Relaxed structures from a DFT study of SiMe3F adsorbed on fluorinated monoclinic HfO2(-111), with 18.3 F per nm²

They can include metastable forms and reference structures, such as a clean host or a free molecule. Learned potentials proposed many of the starting structures, and made any amorphous part.

A slab (C3F49H9Hf36O48Si), relaxed in r2SCAN+rVV10 with the first 48 atoms held:
146
Lattice="11.8704 0 0 -4.9449 11.0328 0 0 0 32" pbc="T T F"
F 9.338 1.95 5.002
F 3.736 5.632 5
F -1.868 9.308 5
F 0.893 5.012 5.549
F 6.496 1.331 5.55
F 7.156 8.689 5.55
F 2.478 2.905 5.79
F 8.741 6.584 5.793
F 3.136 10.257 5.793
F -0.059 2.375 5.91
F 6.208 6.051 5.912
F 0.603 9.726 5.913
F 7.902 3.656 6.112
F 2.297 7.333 6.113
F -3.308 11.009 6.113
F 10.588 0.273 6.436
F 4.982 3.952 6.436
F -0.624 7.63 6.437
O 4.238 0.622 6.831
Hf 9.644 2.478 6.787
O -1.368 4.301 6.831
Hf 4.039 6.155 6.787
O 4.898 7.978 6.832
Hf -1.566 9.832 6.787
Hf 6.326 0.195 7.047
Hf 0.721 3.875 7.045
Hf 6.986 7.552 7.046
Hf 3.796 2.488 7.232
Hf -1.809 6.166 7.234
Hf 4.457 9.844 7.234
F 8.348 0.873 7.5
F 2.743 4.551 7.499
F -2.862 8.229 7.502
Hf 0.484 0.349 7.714
Hf 6.749 4.027 7.713
Hf 1.143 7.705 7.713
F 1.806 2.053 7.871
O 5.873 2.157 7.941
F 8.072 5.729 7.873
O 0.267 5.835 7.941
F 2.467 9.407 7.875
O 6.533 9.512 7.942
O -0.677 2.062 8.205
O 5.588 5.74 8.205
O -0.017 9.419 8.206
O 8.494 3.226 8.455
O 2.889 6.904 8.455
O -2.716 10.583 8.455
O 3.812 2.907 9.174
O -1.791 6.597 9.165
O 4.471 10.266 9.185
O 6.614 0.209 9.51
O 0.999 3.88 9.48
O 7.257 7.562 9.482
O 0.209 0.252 9.82
O 6.482 3.923 9.817
O 0.872 7.609 9.817
Hf 5.49 1.982 10.113
Hf -0.098 5.648 10.086
Hf 6.159 9.333 10.114
O -1.403 4.1 10.246
O 4.207 0.423 10.268
Hf -0.288 2.316 10.293
Hf 5.97 5.989 10.284
O 4.872 7.773 10.285
Hf 0.378 9.678 10.309
O 9.63 1.684 10.541
Hf 8.538 3.474 10.495
O 4.02 5.363 10.505
Hf 2.92 7.142 10.507
O -1.566 9.041 10.549
Hf -2.678 10.824 10.514
Hf 8.368 0.108 10.745
Hf 2.759 3.805 10.727
Hf -2.859 7.486 10.704
O 1.768 1.849 10.979
O 8.021 5.532 10.976
O 2.428 9.197 11
O 1.631 5.575 11.336
O -3.955 9.259 11.332
O 7.248 1.903 11.372
O -1.183 6.521 11.627
O 4.459 2.891 11.658
O 5.088 10.194 11.691
O -0.241 2.628 12.329
O 5.975 6.169 12.344
O 0.441 9.995 12.355
O 2.621 0.039 12.62
O 8.872 3.726 12.598
O 3.269 7.341 12.588
O -3.237 7.288 12.837
F 0.157 0.086 12.912
O 2.361 3.632 12.861
F 0.788 7.437 12.913
O 3.044 10.946 12.916
Hf 1.478 1.776 13.061
Hf 7.737 5.444 13.07
Hf 2.148 9.092 13.092
F 6.426 3.692 13.185
F -0.122 4.924 13.322
F 6.221 8.525 13.311
F 5.474 1.333 13.429
Hf 7.629 1.906 13.598
Hf -1.187 6.963 13.567
Hf 4.379 3.312 13.671
Hf 1.911 5.628 13.713
Hf -3.623 9.265 13.727
Hf 5.161 10.635 13.674
O 9.674 1.508 13.769
O -1.53 8.854 13.864
Hf -1.401 3.341 14.036
O 3.96 5.214 13.969
Hf 4.858 6.992 14.016
Hf -0.726 10.701 14.062
F 3.978 9.05 14.257
F 3.176 1.799 14.383
F -2.366 5.474 14.37
F 0.308 2.1 14.676
F 6.63 5.897 14.69
F 1.026 9.524 14.702
F 8.392 3.313 14.91
F 2.605 7.157 14.874
F 0.114 6.585 15.022
F 6.669 10.13 14.962
F -2.779 10.672 14.956
F 7.188 1.021 15.215
F 1.729 4.483 15.22
F 8.209 8.069 15.219
F 5.286 3.134 15.347
F -1.08 3.788 15.846
F 5.089 7.466 15.844
F 4.492 10.931 15.77
F 4.532 0.135 15.867
H 2.927 8.735 17.096
H 1.868 10.164 17.116
Si 4.222 10.796 17.441
H 7.987 1.917 17.532
H 5.964 9.072 17.601
C 2.745 9.702 17.572
H 9.736 2.148 17.682
H 6.648 10.687 17.849
C 8.898 1.509 17.971
C 5.789 10.046 18.062
H 2.516 9.51 18.623
H 8.805 1.561 19.059
H 5.738 9.905 19.144

A slab (C3F49H9Hf36O48Si), relaxed in r2SCAN+rVV10 with the first 48 atoms held:
146
Lattice="11.8704 0 0 -4.9449 11.0328 0 0 0 32" pbc="T T F"
F 9.338 1.95 5.002
F 3.736 5.632 5
F -1.868 9.308 5
F 0.893 5.012 5.549
F 6.496 1.331 5.55
F 7.156 8.689 5.55
F 2.478 2.905 5.79
F 8.741 6.584 5.793
F 3.136 10.257 5.793
F -0.059 2.375 5.91
F 6.208 6.051 5.912
F 0.603 9.726 5.913
F 7.902 3.656 6.112
F 2.297 7.333 6.113
F -3.308 11.009 6.113
F 10.588 0.273 6.436
F 4.982 3.952 6.436
F -0.624 7.63 6.437
O 4.238 0.622 6.831
Hf 9.644 2.478 6.787
O -1.368 4.301 6.831
Hf 4.039 6.155 6.787
O 4.898 7.978 6.832
Hf -1.566 9.832 6.787
Hf 6.326 0.195 7.047
Hf 0.721 3.875 7.045
Hf 6.986 7.552 7.046
Hf 3.796 2.488 7.232
Hf -1.809 6.166 7.234
Hf 4.457 9.844 7.234
F 8.348 0.873 7.5
F 2.743 4.551 7.499
F -2.862 8.229 7.502
Hf 0.484 0.349 7.714
Hf 6.749 4.027 7.713
Hf 1.143 7.705 7.713
F 1.806 2.053 7.871
O 5.873 2.157 7.941
F 8.072 5.729 7.873
O 0.267 5.835 7.941
F 2.467 9.407 7.875
O 6.533 9.512 7.942
O -0.677 2.062 8.205
O 5.588 5.74 8.205
O -0.017 9.419 8.206
O 8.494 3.226 8.455
O 2.889 6.904 8.455
O -2.716 10.583 8.455
O 3.81 2.91 9.184
O -1.793 6.585 9.175
O 4.475 10.275 9.165
O 6.596 0.207 9.482
O 1.009 3.887 9.509
O 7.264 7.557 9.481
O 0.212 0.254 9.818
O 6.474 3.93 9.819
O 0.876 7.601 9.817
Hf 5.498 1.978 10.114
Hf -0.115 5.659 10.114
Hf 6.168 9.325 10.086
O 4.862 7.778 10.246
O 4.212 0.418 10.286
Hf -0.283 2.323 10.308
O -1.399 4.1 10.267
Hf 5.977 5.994 10.293
Hf 0.364 9.667 10.284
O 9.644 1.686 10.549
Hf 8.532 3.469 10.514
O 4.024 5.362 10.541
Hf 2.932 7.152 10.495
O -1.586 9.04 10.505
Hf -2.686 10.82 10.508
Hf 8.351 0.131 10.704
Hf 2.762 3.785 10.745
Hf -2.847 7.483 10.729
O 1.768 1.842 11
O 8.033 5.526 10.979
O 2.415 9.21 10.976
O 7.255 1.904 11.332
O -3.974 9.253 11.336
O 1.643 5.58 11.372
O 5.081 10.199 11.627
O 4.428 2.84 11.69
O -1.147 6.569 11.659
O 6.024 6.305 12.329
O 0.369 9.846 12.344
O -0.22 2.639 12.355
O 8.886 3.717 12.62
O 3.266 7.403 12.598
O -2.337 11.017 12.588
O 3.027 10.965 12.836
F 0.127 0.082 12.913
O 2.384 3.591 12.916
F 6.422 3.763 12.912
O -3.244 7.309 12.862
Hf 1.487 1.736 13.092
Hf 7.743 5.453 13.062
Hf 2.131 9.122 13.07
F 0.821 7.37 13.188
F 5.561 1.17 13.309
F 6.142 8.601 13.322
F -0.132 5.011 13.43
Hf 2.024 5.583 13.598
Hf 5.077 10.64 13.567
Hf 7.586 1.91 13.728
Hf 4.5 3.279 13.674
Hf -1.227 6.989 13.672
Hf -3.696 9.306 13.715
O 4.069 5.185 13.769
O 9.679 1.499 13.864
Hf 4.864 7.018 14.037
O -1.647 8.892 13.971
Hf -0.747 10.669 14.016
Hf -1.388 3.346 14.061
F 3.317 1.694 14.255
F -2.43 5.476 14.384
F 3.898 9.152 14.37
F 0.366 2.171 14.702
F 6.573 5.777 14.677
F 1.025 9.575 14.69
F 2.788 6.99 14.911
F -3.002 10.836 14.874
F 6.006 2.774 14.963
F 8.428 3.318 14.955
F 6.379 10.262 15.022
F 7.547 0.714 15.219
F 1.579 4.7 15.215
F 7.993 8.16 15.221
F -0.323 6.812 15.35
F 4.43 0.114 15.843
F 3.825 3.574 15.769
F 5.186 7.467 15.846
F -1.076 3.81 15.867
H 2.263 1.383 17.105
H 1.202 2.812 17.118
Si 3.554 3.448 17.44
H 2.368 5.598 17.517
H 5.295 1.724 17.615
C 2.08 2.352 17.576
H 4.116 5.837 17.671
H 5.982 3.341 17.838
C 3.28 5.196 17.96
C 5.124 2.704 18.064
H 1.85 2.166 18.629
H 3.182 5.253 19.048
H 5.078 2.578 19.148

A slab (C3F49H9Hf36O48Si), relaxed in r2SCAN+rVV10 with the first 48 atoms held:
146
Lattice="11.8704 0 0 -4.9449 11.0328 0 0 0 32" pbc="T T F"
F 9.338 1.95 5.002
F 3.736 5.632 5
F -1.868 9.308 5
F 0.893 5.012 5.549
F 6.496 1.331 5.55
F 7.156 8.689 5.55
F 2.478 2.905 5.79
F 8.741 6.584 5.793
F 3.136 10.257 5.793
F -0.059 2.375 5.91
F 6.208 6.051 5.912
F 0.603 9.726 5.913
F 7.902 3.656 6.112
F 2.297 7.333 6.113
F -3.308 11.009 6.113
F 10.588 0.273 6.436
F 4.982 3.952 6.436
F -0.624 7.63 6.437
O 4.238 0.622 6.831
Hf 9.644 2.478 6.787
O -1.368 4.301 6.831
Hf 4.039 6.155 6.787
O 4.898 7.978 6.832
Hf -1.566 9.832 6.787
Hf 6.326 0.195 7.047
Hf 0.721 3.875 7.045
Hf 6.986 7.552 7.046
Hf 3.796 2.488 7.232
Hf -1.809 6.166 7.234
Hf 4.457 9.844 7.234
F 8.348 0.873 7.5
F 2.743 4.551 7.499
F -2.862 8.229 7.502
Hf 0.484 0.349 7.714
Hf 6.749 4.027 7.713
Hf 1.143 7.705 7.713
F 1.806 2.053 7.871
O 5.873 2.157 7.941
F 8.072 5.729 7.873
O 0.267 5.835 7.941
F 2.467 9.407 7.875
O 6.533 9.512 7.942
O -0.677 2.062 8.205
O 5.588 5.74 8.205
O -0.017 9.419 8.206
O 8.494 3.226 8.455
O 2.889 6.904 8.455
O -2.716 10.583 8.455
O 3.812 2.907 9.174
O -1.791 6.597 9.165
O 4.471 10.266 9.185
O 6.614 0.209 9.51
O 0.999 3.88 9.479
O 7.256 7.562 9.482
O 0.209 0.252 9.82
O 6.482 3.923 9.817
O 0.872 7.609 9.817
Hf 5.49 1.982 10.113
Hf -0.098 5.648 10.086
Hf 6.158 9.333 10.115
O -1.403 4.1 10.246
O 4.206 0.423 10.268
Hf -0.288 2.316 10.293
Hf 5.969 5.989 10.283
O 4.871 7.773 10.285
Hf 0.377 9.678 10.309
O 9.629 1.684 10.541
Hf 8.537 3.474 10.495
O 4.019 5.363 10.505
Hf 2.919 7.142 10.507
O -1.566 9.041 10.549
Hf -2.678 10.825 10.514
Hf 8.367 0.108 10.746
Hf 2.758 3.805 10.727
Hf -2.859 7.486 10.704
O 1.768 1.849 10.979
O 8.02 5.532 10.976
O 2.428 9.197 11.001
O 1.631 5.575 11.336
O -3.955 9.259 11.332
O 7.248 1.903 11.372
O -1.184 6.521 11.627
O 4.458 2.891 11.658
O 5.088 10.194 11.691
O -0.242 2.628 12.329
O 5.974 6.169 12.344
O 0.44 9.995 12.356
O 2.621 0.04 12.62
O 8.871 3.726 12.598
O 3.268 7.34 12.588
O -3.238 7.288 12.837
F 0.156 0.086 12.913
O 2.361 3.632 12.861
F 0.787 7.437 12.913
O 3.044 10.946 12.916
Hf 1.477 1.776 13.061
Hf 7.736 5.444 13.07
Hf 2.147 9.091 13.093
F 6.425 3.692 13.186
F -0.123 4.924 13.322
F 6.221 8.525 13.311
F 5.473 1.333 13.428
Hf 7.628 1.906 13.597
Hf -1.188 6.963 13.567
Hf 4.378 3.312 13.671
Hf 1.91 5.629 13.713
Hf -3.624 9.265 13.728
Hf 5.16 10.635 13.675
O 9.673 1.508 13.77
O -1.531 8.854 13.864
Hf -1.402 3.341 14.037
O 3.959 5.214 13.97
Hf 4.858 6.991 14.015
Hf -0.727 10.702 14.062
F 3.978 9.049 14.255
F 3.175 1.799 14.384
F -2.367 5.474 14.37
F 0.308 2.101 14.677
F 6.63 5.898 14.69
F 1.026 9.525 14.702
F 8.391 3.314 14.91
F 2.602 7.158 14.873
F 0.112 6.586 15.023
F 6.667 10.13 14.964
F -2.781 10.673 14.956
F 7.183 1.023 15.215
F 1.728 4.484 15.22
F 8.207 8.069 15.22
F 5.283 3.135 15.348
F -1.081 3.788 15.847
F 5.088 7.466 15.844
F 4.484 10.929 15.768
F 4.531 0.134 15.867
H 2.905 8.748 17.098
H 1.853 10.181 17.119
Si 4.209 10.803 17.44
H 7.98 1.928 17.519
H 5.946 9.074 17.607
C 2.729 9.715 17.573
H 9.729 2.156 17.672
H 6.634 10.687 17.849
C 8.89 1.519 17.961
C 5.774 10.05 18.064
H 2.501 9.525 18.626
H 8.793 1.576 19.049
H 5.722 9.913 19.147

A slab (C3F49H9Hf36O48Si), relaxed in r2SCAN+rVV10 with the first 48 atoms held:
146
Lattice="11.8704 0 0 -4.9449 11.0328 0 0 0 32" pbc="T T F"
F 9.338 1.95 5.002
F 3.736 5.632 5
F -1.868 9.308 5
F 0.893 5.012 5.549
F 6.496 1.331 5.55
F 7.156 8.689 5.55
F 2.478 2.905 5.79
F 8.741 6.584 5.793
F 3.136 10.257 5.793
F -0.059 2.375 5.91
F 6.208 6.051 5.912
F 0.603 9.726 5.913
F 7.902 3.656 6.112
F 2.297 7.333 6.113
F -3.308 11.009 6.113
F 10.588 0.273 6.436
F 4.982 3.952 6.436
F -0.624 7.63 6.437
O 4.238 0.622 6.831
Hf 9.644 2.478 6.787
O -1.368 4.301 6.831
Hf 4.039 6.155 6.787
O 4.898 7.978 6.832
Hf -1.566 9.832 6.787
Hf 6.326 0.195 7.047
Hf 0.721 3.875 7.045
Hf 6.986 7.552 7.046
Hf 3.796 2.488 7.232
Hf -1.809 6.166 7.234
Hf 4.457 9.844 7.234
F 8.348 0.873 7.5
F 2.743 4.551 7.499
F -2.862 8.229 7.502
Hf 0.484 0.349 7.714
Hf 6.749 4.027 7.713
Hf 1.143 7.705 7.713
F 1.806 2.053 7.871
O 5.873 2.157 7.941
F 8.072 5.729 7.873
O 0.267 5.835 7.941
F 2.467 9.407 7.875
O 6.533 9.512 7.942
O -0.677 2.062 8.205
O 5.588 5.74 8.205
O -0.017 9.419 8.206
O 8.494 3.226 8.455
O 2.889 6.904 8.455
O -2.716 10.583 8.455
O 3.809 2.911 9.173
O -1.793 6.59 9.171
O 4.471 10.272 9.171
O 6.599 0.202 9.479
O 0.999 3.877 9.483
O 7.26 7.555 9.475
O 0.213 0.253 9.816
O 6.477 3.93 9.815
O 0.871 7.605 9.816
Hf 5.504 1.973 10.089
Hf -0.1 5.649 10.091
Hf 6.161 9.326 10.087
O 4.211 0.42 10.279
Hf -0.289 2.311 10.301
O -1.393 4.096 10.267
Hf 5.972 5.988 10.296
O 4.87 7.773 10.264
Hf 0.367 9.666 10.298
O 9.635 1.684 10.54
Hf 8.531 3.471 10.513
O 4.026 5.36 10.537
Hf 2.924 7.146 10.513
O -1.581 9.039 10.532
Hf -2.682 10.825 10.513
Hf 8.342 0.132 10.716
Hf 2.738 3.805 10.725
Hf -2.867 7.486 10.712
O 1.766 1.848 11.002
O 8.026 5.53 10.987
O 2.42 9.207 10.986
O 7.247 1.906 11.328
O 1.64 5.577 11.335
O -3.972 9.255 11.327
O 4.438 2.869 11.643
O -1.173 6.543 11.637
O 5.087 10.215 11.636
O -0.255 2.562 12.354
O 6.003 6.231 12.353
O 0.396 9.901 12.353
O 2.627 0.012 12.606
O 8.921 3.733 12.606
O 3.319 7.407 12.602
F 0.158 0.057 12.934
O 2.37 3.616 12.876
F 6.443 3.731 12.945
O -3.236 7.306 12.853
F 0.834 7.403 12.94
O 3.026 10.976 12.859
Hf 1.491 1.749 13.101
Hf 7.76 5.442 13.084
Hf 2.153 9.109 13.085
F 5.523 1.209 13.308
F -0.111 4.904 13.319
F 6.16 8.577 13.317
Hf 4.454 3.291 13.578
Hf -1.162 6.971 13.575
Hf 5.098 10.641 13.572
Hf -3.682 9.271 13.741
Hf 7.525 1.899 13.77
Hf 1.914 5.577 13.769
O 9.612 1.48 13.962
Hf -1.408 3.306 14.032
O 4.003 5.157 13.978
Hf 4.857 6.983 14.034
O -1.599 8.839 13.977
Hf -0.744 10.662 14.032
F 3.299 1.779 14.311
F -2.358 5.517 14.378
F 3.912 9.182 14.379
F 0.322 2.127 14.691
F 6.609 5.811 14.692
F 1.007 9.484 14.69
F 8.323 3.39 14.912
F 2.703 7.078 14.901
F -2.917 10.765 14.901
F 5.783 2.855 15.015
F 0.155 6.561 15.021
F 6.419 10.231 15.016
F 8.022 8.138 15.249
F 7.374 0.755 15.265
F 1.727 4.457 15.269
F 4.514 0.12 15.825
F -1.093 3.854 15.814
F 5.164 7.502 15.822
F 2.388 2.051 16.736
H 11.563 0.614 17.063
H -0.498 2.284 17.625
H -2.7 10.105 17.554
C -0.066 1.312 17.868
Si 1.771 1.432 18.1
C -2.41 10.792 18.352
H -1.321 10.85 18.366
H 11.324 0.943 18.778
H 1.815 3.611 19.252
H -2.741 10.358 19.299
C 2.225 2.619 19.453
H 3.308 2.715 19.546
H 1.836 2.287 20.418
